Relaxed structures from a DFT study of the aqueous cleavage of the Si-C bond of Si(OH)3-CH=CH2 (a cluster model of a low-k film, as made or after a plasma) by water; 3 further explicit waters

They can include metastable forms and fragments. Learned potentials proposed many of the starting structures.

The reactants' complex (2 C, 14 H, 7 O and 1 Si atoms, singlet), relaxed in B3LYP-D4 in a continuum of water:
24
pbc="F F F"
C -3.405 2.272 0.023
C -2.455 1.919 0.904
Si -1.105 0.712 0.565
O 0.326 1.405 0.946
O -1.205 -0.628 1.556
O -1.218 0.249 -1.002
O 2.518 -0.211 0.96
O 2.889 -0.145 -1.767
O 0.596 -1.607 -1.805
O 0.92 -2.402 0.862
H -4.196 2.987 0.277
H -3.432 1.861 -0.992
H -2.487 2.368 1.906
H 1.15 0.856 0.994
H -2.018 -1.154 1.508
H -0.594 -0.442 -1.344
H 3.173 -0.182 1.674
H 2.057 -1.088 1.03
H 2.749 0.761 -2.08
H 2.884 -0.08 -0.783
H 1.44 -1.098 -1.924
H 0.464 -2.112 -2.621
H 0.146 -1.921 1.222
H 0.803 -2.321 -0.111

The products' complex (2 C, 14 H, 7 O and 1 Si atoms, singlet), relaxed in B3LYP-D4 in a continuum of water:
24
pbc="F F F"
C 2.036 -2.338 -2.185
C 2.671 -3.039 -1.24
Si -0.384 -0.733 0.424
O -0.242 -2.34 0.173
O 1.065 -0.148 0.888
O -0.964 -0.013 -0.918
O 1.228 2.541 0.721
O -2.92 1.917 1.596
O -1.532 -0.515 1.593
O -1.273 2.654 -0.43
H 2.029 -1.242 -2.179
H 1.499 -2.83 -3.003
H 3.207 -2.544 -0.423
H 0.503 -2.633 -0.383
H 1.183 0.841 0.876
H -1.09 0.968 -0.886
H 2.681 -4.134 -1.246
H 0.347 2.739 0.324
H -1.965 2.54 0.272
H -3.846 1.769 1.351
H -1.321 -0.782 2.501
H -2.522 1.019 1.644
H -1.612 3.316 -1.052
H 1.224 2.985 1.582

An intermediate (2 C, 14 H, 7 O and 1 Si atoms, singlet), relaxed in B3LYP-D4 in a continuum of water:
24
pbc="F F F"
C 1.81 -0.721 -0.6
C 2.171 -1 0.671
Si -0.3 -0.518 0.677
O -0.103 -0.232 2.248
O -0.743 0.609 -0.3
O -0.785 -2.042 0.503
O -1.413 -0.133 -2.79
O -1.466 -2.728 -1.952
O -0.066 3.121 0.348
O 0.513 2.254 2.863
H 1.431 -1.498 -1.27
H 1.947 0.278 -1.02
H 2.083 -2.009 1.083
H 0.152 0.702 2.529
H -0.359 2.217 0.048
H -1.065 -2.351 -0.413
H -1.188 0.212 -1.882
H -2.28 0.246 -3
H -2.36 -3.099 -2.006
H -1.528 -1.829 -2.37
H 1.461 2.372 3.031
H -0.855 3.68 0.292
H 2.599 -0.23 1.318
H 0.344 2.699 1.991
